Computed properties of HgGa4Bi4Te (R3m)

This crystal was modelled from HgGa4Sb4Te (R3m; itself a constructed crystal) by replacing Sb by Bi.

Our DFT code relaxed the cell in r2SCAN, with our DFT code's soft PAW datasets, plane waves to 500 eV, Gaussian smearing of 0.1 eV. A copy was also relaxed with PBEsol (our DFT code), the machine-learned potential PET-OMat-S and the hybrid HISS (our DFT code).

Computing times, on virtual CPUs of a shared AMD EPYC server
Method | k-points | One run
r2SCAN (our DFT code) | 8×8×8 | 2.2 min on 2 CPUs
PBEsol (our DFT code) | 8×8×8 | 3.7 min on 1 CPU
r2SCAN (our DFT code, second run) | 8×8×8 | 98 s on 2 CPUs
HSE06 (our DFT code) | 8×8×8 | 2.2 min on 16 CPUs
HISS (our DFT code) | 8×8×8 | 1.9 min on 16 CPUs
PET-OMat-S | n/a | under 1 s on 1 CPU
One run is the wall time to compute the 10-atom cell from scratch, at fixed geometry with those k-points, plus any analysis of its bands, orbitals and charges, which differs between methods.

HISS is a doubly range-separated hybrid on PBE, with exact exchange only at middle range.

Property | r2SCAN | PBEsol | PET-OMat-S | HISS
Formation energy (eV/atom) | −0.061 | 0.012 | −0.006 | n/a
Volume per atom (Å³) | 32.74 | 32.28 | 34.52 | 31.94
Bulk modulus (GPa) | n/a | n/a | 35 | n/a
Highest TO phonon at Γ (cm⁻¹) | 196 | 192 | 181 | n/a

It has no band gap in r2SCAN. It has none in HSE06 or HISS either. MN12-L in the program VASP has no result, as it failed a test of convergence.

At 0 K, r2SCAN finds no imaginary vibration at the zone centre.

Trigonal, R3m (No. 160, hexagonal axes), with a = 4.520 Å, c = 55.519 Å
Ga 3a (0, 0, 0.1968), 3a (0, 0, 0.3985), 3a (0, 0, 0.5956), 3a (0, 0, 0.7977)
Bi 3a (0, 0, 0.0492), 3a (0, 0, 0.2464), 3a (0, 0, 0.4481), 3a (0, 0, 0.8473)
Te 3a (0, 0, 0.6433)
Hg 3a (0, 0, 0.9982)